Relaxed point defects in Hg2MgCdTe4 (I-42m)

Each is one defect in a periodic cell, named by the atoms that it adds and removes. Nearby atoms may have rearranged, and its site needn't be the most stable one. Unless it was free, the lattice is the bulk crystal's, which may come from another functional.

Hg in place of one Te atom (Cd6Hg13Mg6Te23, charge -1, atomic moments summing to 0.6 μB), relaxed in r2SCAN+rVV10:
48
Lattice="3.2563 -9.769 -6.477 3.2563 9.769 -6.477 9.769 -3.2563 6.477" pbc="T T T"
Mg 6.478 -0.022 -12.736
Hg 8.669 -0.249 -10.869
Hg 6.154 2.081 -10.872
Hg 6.558 -3.241 -9.535
Te 8.235 -1.484 -8.115
Te 4.991 1.747 -8.052
Te 4.87 -4.904 -7.96
Cd 6.869 -6.197 -6.491
Mg 9.915 -3.041 -6.535
Mg 3.316 3.277 -6.462
Mg 3.282 -3.234 -6.359
Cd 6.511 0.003 -6.442
Te 11.546 -1.568 -4.85
Te 8.208 1.668 -4.867
Te 14.601 -4.962 -4.77
Te 8.42 -4.587 -4.791
Te 4.929 -1.644 -4.775
Te 4.882 4.919 -4.848
Hg 5.841 -7.069 -4.037
Hg 6.54 3.274 -3.255
Hg 3.257 -0.008 -3.187
Hg 9.826 -0.006 -3.249
Hg 13.094 -3.228 -3.05
Hg 9.651 -6.534 -3.038
Hg 6.498 -3.33 -3.017
Te 7.908 -8.258 -1.725
Te 4.775 -5.103 -1.736
Te 8.141 4.912 -1.558
Te 11.429 -11.392 -1.482
Te 11.423 -4.909 -1.506
Te 1.618 -1.569 -1.485
Te 8.159 -1.561 -1.528
Te 4.933 1.635 -1.53
Te 11.424 1.63 -1.539
Mg 6.542 -6.481 -0.068
Cd 9.762 -9.516 -0.03
Cd 3.393 -3.327 -0.044
Cd 9.784 -3.235 0.07
Mg 6.505 -0.014 0.093
Cd 9.711 3.203 0.072
Te 8.115 -4.894 1.627
Te 4.839 -1.594 1.644
Te 11.464 -1.579 1.63
Te 11.496 -8.134 1.703
Te 8.068 1.616 1.719
Hg 9.812 -6.484 3.296
Hg 6.536 -3.199 3.297
Hg 9.761 -0.044 3.278

Cd in place of one Te atom (Cd7Hg12Mg6Te23, charge -2), relaxed in r2SCAN+rVV10:
48
Lattice="3.2563 -9.769 -6.477 3.2563 9.769 -6.477 9.769 -3.2563 6.477" pbc="T T T"
Cd 7.429 0.393 -10.238
Hg 6.487 -3.255 -9.638
Te 5.074 1.738 -8.171
Te 8.153 -1.552 -8.095
Te 4.865 -4.877 -7.989
Mg 9.805 -3.161 -6.511
Mg 3.32 3.158 -6.533
Cd 6.601 6.41 -6.485
Cd 6.389 -0.064 -6.43
Cd 6.644 -6.368 -6.287
Mg 16.188 -3.286 -6.347
Te 14.511 -4.98 -4.874
Te 11.429 -1.636 -4.858
Te 8.163 1.61 -4.911
Te 4.805 4.858 -4.891
Te 8.28 -4.663 -4.753
Te 4.824 -1.704 -4.76
Hg 6.875 -8.681 -4.656
Hg 4.296 -6.512 -4.669
Hg 6.494 3.214 -3.307
Hg 9.76 -0.026 -3.233
Hg 13.027 3.237 -3.178
Hg 9.819 6.477 -3.168
Hg 13.113 -3.194 -3.101
Hg 3.239 -0.002 -3.138
Hg 9.603 -6.493 -2.973
Hg 6.423 -3.345 -2.96
Te 7.876 -8.241 -1.653
Te 4.684 -5.125 -1.731
Te 8.084 4.851 -1.564
Te 11.393 -11.38 -1.462
Te 11.434 -4.88 -1.52
Te 1.577 -1.593 -1.466
Te 8.092 -1.573 -1.501
Te 11.374 1.573 -1.517
Te 4.913 1.658 -1.543
Mg 6.455 -6.468 -0.067
Cd 9.682 -9.573 0.026
Mg 12.928 -6.569 0.132
Cd 9.758 -3.247 0.071
Mg 6.352 -0.119 0.145
Cd 9.586 3.099 0.072
Te 8.104 -4.946 1.592
Te 11.429 -1.591 1.638
Te 11.379 -8.189 1.746
Te 7.936 1.56 1.742
Te 4.801 -1.762 1.754
Hg 9.74 0.006 3.295

Cd in place of one Te atom (Cd7Hg12Mg6Te23, charge -1, atomic moments summing to 0.6 μB), loosely relaxed in r2SCAN+rVV10:
48
Lattice="3.2563 -9.769 -6.477 3.2563 9.769 -6.477 9.769 -3.2563 6.477" pbc="T T T"
Cd 7.242 0.35 -10.12
Hg 6.515 -3.374 -9.561
Te 8.123 -1.543 -8.101
Te 5.061 1.74 -8.149
Te 4.838 -4.961 -7.917
Mg 9.827 -3.145 -6.525
Mg 3.316 3.185 -6.515
Mg 16.14 -3.326 -6.373
Mg 3.207 -3.248 -6.38
Cd 6.383 -0.049 -6.389
Cd 6.593 -6.451 -6.225
Te 11.45 -1.622 -4.876
Te 8.167 1.625 -4.91
Te 4.84 4.864 -4.893
Te 14.555 -5.002 -4.788
Te 8.261 -4.665 -4.807
Te 4.83 -1.688 -4.736
Hg 4.062 -6.731 -4.567
Hg 6.842 -8.635 -4.506
Hg 9.771 -0.019 -3.26
Hg 6.496 3.212 -3.29
Hg 9.754 6.517 -3.217
Hg 13.08 -3.176 -3.087
Hg 3.242 0.035 -3.142
Hg 13.032 3.256 -3.147
Hg 9.615 -6.466 -3.032
Hg 6.463 -3.335 -2.989
Te 4.728 -5.141 -1.78
Te 7.943 -8.231 -1.641
Te 8.094 4.875 -1.584
Te 11.39 -11.406 -1.505
Te 11.423 -4.874 -1.532
Te 1.594 -1.577 -1.468
Te 8.131 -1.578 -1.529
Te 11.392 1.579 -1.536
Te 4.907 1.673 -1.535
Mg 6.47 -6.48 -0.074
Cd 3.352 -3.368 -0.062
Cd 9.75 -9.608 0.014
Cd 9.634 3.147 0.045
Cd 9.755 -3.255 0.077
Mg 6.427 -0.073 0.077
Te 8.099 -4.944 1.611
Te 11.429 -1.587 1.627
Te 11.444 -8.149 1.701
Te 4.787 -1.668 1.655
Te 7.979 1.6 1.715
Hg 9.731 -0.004 3.262

One interstitial Mg atom (Cd12Hg24Mg13Te48, charge +2), relaxed in r2SCAN+rVV10:
97
Lattice="-9.769 -9.769 -6.477 9.769 -9.769 -6.477 6.5127 -6.5127 12.954" pbc="T T T"
Te 1.564 -17.877 -11.366
Hg -0.068 -16.255 -9.681
Te -4.846 -14.666 -8.089
Te 1.627 -14.662 -8.085
Mg 3.168 -16.281 -6.473
Mg 6.51 -16.279 -6.477
Cd -6.479 -13.049 -6.482
Cd -0.038 -13.048 -6.5
Cd 6.516 -12.933 -6.472
Te 4.855 -21.188 -4.872
Te 1.629 -17.913 -4.872
Te -1.667 -14.677 -4.886
Te 4.834 -14.653 -4.878
Te -4.821 -11.405 -4.891
Te 1.64 -11.391 -4.939
Te 8.187 -11.373 -4.869
Te -1.635 -8.175 -4.889
Te 4.855 -8.134 -4.908
Hg -6.762 -10.013 -3.484
Hg -3.265 -6.5 -3.355
Hg -0.063 -16.332 -3.267
Hg 0.026 -9.785 -3.265
Hg 6.513 -9.728 -3.31
Hg 3.223 -19.567 -3.232
Hg -3.254 -13.072 -3.189
Hg 9.787 -13.024 -3.226
Hg 3.282 -6.535 -3.191
Hg 6.496 -16.295 -3.128
Hg 3.015 -12.807 -2.98
Te 4.898 -24.429 -1.585
Te 4.871 -17.958 -1.59
Te 1.567 -14.705 -1.585
Te 8.13 -14.625 -1.597
Te -1.581 -11.429 -1.613
Te 4.954 -11.388 -1.603
Te -4.936 -8.137 -1.603
Te 1.613 -8.148 -1.603
Te 8.093 -8.134 -1.594
Te -1.586 -4.884 -1.596
Te 11.391 -11.425 -1.535
Cd 3.26 -22.774 -0.007
Mg 6.522 -19.521 0.002
Cd 3.258 -16.296 0.021
Cd 9.741 -16.283 0.015
Mg -0.028 -13.067 0.005
Mg 6.501 -13.047 0.003
Mg 13.032 -13.036 0.022
Cd -3.249 -9.854 -0.01
Cd 3.286 -9.754 -0.011
Cd 9.726 -9.755 0.019
Mg 0.08 -6.509 -0.001
Mg 6.497 -6.516 -0.005
Te 1.623 -11.433 1.535
Te 4.906 -21.135 1.576
Te 1.589 -17.938 1.588
Te 8.109 -17.921 1.602
Te -1.616 -14.682 1.595
Te 4.906 -14.655 1.592
Te 11.398 -14.634 1.584
Te 8.11 -11.438 1.587
Te -1.58 -8.136 1.599
Te 4.924 -8.142 1.598
Te 1.622 -4.878 1.597
Hg 3.269 -19.521 3.21
Hg 9.744 -19.519 3.247
Hg -3.275 -13.079 3.188
Hg 3.261 -13.04 3.211
Hg 9.755 -13.04 3.238
Hg 3.288 -6.506 3.181
Hg 0.011 -16.303 3.259
Hg 6.512 -16.285 3.265
Hg 12.986 -16.222 3.28
Hg 6.527 -9.807 3.251
Hg 0.237 -10.002 3.474
Te -1.64 -17.883 4.94
Te 4.846 -17.885 4.885
Te 11.359 -17.879 4.879
Te 1.633 -14.651 4.873
Te 8.148 -14.67 4.892
Te -1.702 -11.408 4.878
Te 4.829 -11.373 4.876
Te 11.359 -11.393 4.882
Te 8.14 -8.184 4.904
Te 1.666 -8.099 4.889
Te 4.841 -4.88 4.898
Cd 6.475 -13.017 6.445
Mg 3.241 -16.255 6.458
Mg 9.774 -16.264 6.47
Mg 16.26 -16.259 6.479
Cd -0.013 -13.018 6.469
Mg 3.243 -9.759 6.471
Mg 9.759 -9.796 6.483
Cd 6.481 -6.534 6.476
Te 8.171 -11.442 8.065
Te 1.612 -11.347 8.061
Te 4.797 -8.13 8.088
Hg 6.745 -9.534 9.473

One Cd vacancy (Cd11Hg24Mg12Te48, charge -2), relaxed in r2SCAN+rVV10:
95
Lattice="-9.769 -9.769 -6.477 9.769 -9.769 -6.477 6.5127 -6.5127 12.954" pbc="T T T"
Te 1.582 -17.94 -11.298
Hg -0.16 -16.398 -9.582
Te 1.628 -14.705 -8.071
Cd -0.001 -13.049 -6.471
Mg -3.28 -9.774 -6.461
Mg 3.19 -16.342 -6.406
Cd 6.526 -12.995 -6.426
Mg 9.747 -9.766 -6.431
Te 1.456 -18.081 -5.152
Te 4.824 -21.18 -4.896
Te -1.642 -14.709 -4.893
Te 4.85 -14.687 -4.892
Te -4.896 -11.365 -4.857
Te 1.655 -11.378 -4.89
Te -1.661 -8.152 -4.878
Te 4.89 -8.164 -4.881
Te 8.164 -11.375 -4.821
Hg 3.123 -19.391 -3.386
Hg 0.15 -16.412 -3.386
Hg -3.254 -13.065 -3.275
Hg 3.256 -6.517 -3.258
Hg 6.516 -16.252 -3.202
Hg 3.291 -13.014 -3.208
Hg 0.001 -9.775 -3.24
Hg -3.299 -6.532 -3.197
Hg 9.932 -12.92 -3.124
Hg -6.653 -9.929 -3.117
Hg 6.626 -9.603 -3.128
Te 4.874 -17.959 -1.629
Te 1.589 -14.661 -1.637
Te 8.129 -14.599 -1.595
Te -1.624 -11.424 -1.601
Te 4.944 -11.403 -1.598
Te -4.953 -8.142 -1.595
Te 1.608 -8.122 -1.585
Te -1.624 -4.898 -1.583
Te 4.9 -4.907 -1.598
Te 8.29 -8.301 -1.351
Te 11.221 -11.242 -1.349
Mg 12.956 -12.973 -0.081
Mg 6.56 -6.57 -0.08
Cd 3.224 -22.755 -0.035
Mg 6.484 -19.547 -0.008
Cd 3.26 -16.279 -0.032
Cd 9.758 -16.262 -0.006
Mg 0 -13.049 -0.027
Cd -3.288 -9.772 -0.006
Cd 3.289 -9.779 0
Mg -0.006 -6.507 0.013
Cd 3.254 -3.263 0.015
Mg 6.572 -12.967 0.074
Te 8.31 -11.243 1.342
Te 4.913 -21.176 1.604
Te 1.603 -17.927 1.578
Te 8.113 -17.939 1.585
Te -1.624 -14.646 1.575
Te 4.907 -14.634 1.585
Te 11.392 -14.603 1.585
Te 1.604 -11.432 1.578
Te -1.626 -8.125 1.593
Te 4.943 -8.145 1.589
Te 1.597 -4.899 1.615
Hg 9.612 -12.909 3.117
Hg 6.651 -9.929 3.11
Hg 3.258 -19.548 3.217
Hg -0.016 -16.289 3.232
Hg 6.511 -16.284 3.244
Hg 12.994 -16.252 3.208
Hg -3.3 -13.018 3.202
Hg 3.257 -13.035 3.247
Hg -0.012 -9.785 3.235
Hg 3.29 -6.547 3.205
Hg 9.743 -19.561 3.264
Te 11.365 -11.368 4.82
Te 8.169 -8.169 4.819
Te 4.853 -17.893 4.893
Te 11.38 -17.894 4.882
Te 1.625 -14.67 4.894
Te 8.173 -14.656 4.865
Te 14.665 -14.679 4.888
Te -1.662 -11.398 4.883
Te 4.883 -11.363 4.853
Te 1.638 -8.164 4.877
Te 4.846 -4.864 4.883
Mg 9.768 -9.77 6.427
Cd 6.527 -6.547 6.423
Mg 9.776 -16.267 6.473
Cd -0.05 -13.056 6.524
Cd 6.499 -13.031 6.462
Mg 3.255 -9.782 6.46
Te 1.642 -11.381 8.063
Te 8.154 -11.372 8.055
Te 4.856 -8.157 8.056
Hg 6.498 -9.767 9.714
Te 8.106 -8.12 11.375

One Hg vacancy (Cd12Hg23Mg12Te48, charge -2), relaxed in r2SCAN+rVV10:
95
Lattice="-9.769 -9.769 -6.477 9.769 -9.769 -6.477 6.5127 -6.5127 12.954" pbc="T T T"
Mg 0.079 -19.473 -12.864
Te 1.356 -17.697 -11.196
Te -1.427 -17.651 -8.229
Te 1.409 -14.915 -8.227
Te 1.644 -21.123 -8.069
Te -4.801 -14.65 -8.088
Mg 3.18 -16.198 -6.557
Cd 0.097 -13.113 -6.571
Cd -6.479 -13.039 -6.498
Cd 6.52 -12.991 -6.456
Mg -3.255 -9.795 -6.483
Mg 3.274 -9.752 -6.465
Te 4.861 -21.19 -4.875
Te 1.635 -17.893 -4.932
Te -1.66 -14.666 -4.927
Te 4.85 -14.679 -4.904
Te 1.643 -11.395 -4.911
Te -4.912 -11.341 -4.87
Te 8.132 -11.312 -4.861
Te -1.672 -8.155 -4.876
Te 4.924 -8.168 -4.889
Hg -6.695 -9.635 -3.425
Hg 3.219 -19.513 -3.25
Hg -0.003 -16.279 -3.298
Hg -3.267 -13.025 -3.286
Hg 0.003 -9.78 -3.256
Hg 6.487 -16.284 -3.227
Hg 3.275 -13.009 -3.24
Hg 9.764 -12.942 -3.236
Hg -3.349 -6.511 -3.241
Hg 3.351 -6.517 -3.237
Hg 6.638 -9.599 -3.057
Te 1.621 -21.15 -1.562
Te -1.606 -17.928 -1.605
Te 4.894 -17.95 -1.568
Te 1.604 -14.636 -1.601
Te 8.118 -14.622 -1.601
Te -1.624 -11.417 -1.594
Te 4.934 -11.39 -1.608
Te -4.983 -8.14 -1.616
Te 1.62 -8.116 -1.609
Te -1.638 -4.911 -1.597
Cd 9.652 -9.682 -0.096
Mg 6.579 -6.592 -0.085
Cd 3.235 -16.292 0.007
Cd 9.724 -16.303 0.017
Mg -0.007 -13.031 -0.001
Mg 6.496 -13.027 0.006
Mg 12.995 -13.002 -0.013
Cd -3.296 -9.75 -0.025
Cd 3.258 -9.781 -0.011
Mg -0.002 -6.511 -0.009
Cd 3.341 -22.683 0.098
Mg 6.422 -19.607 0.083
Te 1.634 -17.967 1.613
Te 8.128 -17.999 1.615
Te 4.904 -14.658 1.602
Te -1.605 -14.641 1.609
Te 11.403 -14.64 1.588
Te 1.605 -11.419 1.597
Te 8.13 -11.405 1.57
Te -1.619 -8.125 1.589
Te 4.917 -8.122 1.565
Te 1.594 -4.878 1.585
Te 5.135 -21.368 1.755
Hg 3.424 -19.666 3.061
Hg 6.499 -16.377 3.249
Hg 0.019 -16.314 3.246
Hg 3.241 -13.06 3.242
Hg 6.507 -9.783 3.224
Hg 3.25 -6.512 3.211
Hg 13.016 -16.278 3.281
Hg -3.268 -13.032 3.297
Hg 9.769 -13.011 3.251
Hg -0.043 -9.798 3.265
Hg 9.635 -19.715 3.425
Te -1.652 -17.88 4.915
Te 4.84 -17.95 4.893
Te 11.337 -17.925 4.873
Te 1.623 -14.676 4.915
Te 8.141 -14.685 4.872
Te 14.66 -14.682 4.935
Te -1.654 -11.39 4.938
Te 4.856 -11.387 4.887
Te 1.637 -8.16 4.879
Te 4.857 -4.859 4.882
Cd 6.515 -13.033 6.49
Mg 3.228 -9.789 6.493
Mg 9.764 -9.765 6.483
Cd 6.512 -6.514 6.477
Cd -0.093 -13.145 6.577
Te 1.578 -11.375 8.063
Te 8.172 -11.388 8.089
Te 4.855 -8.166 8.071
Hg 6.518 -9.77 9.734
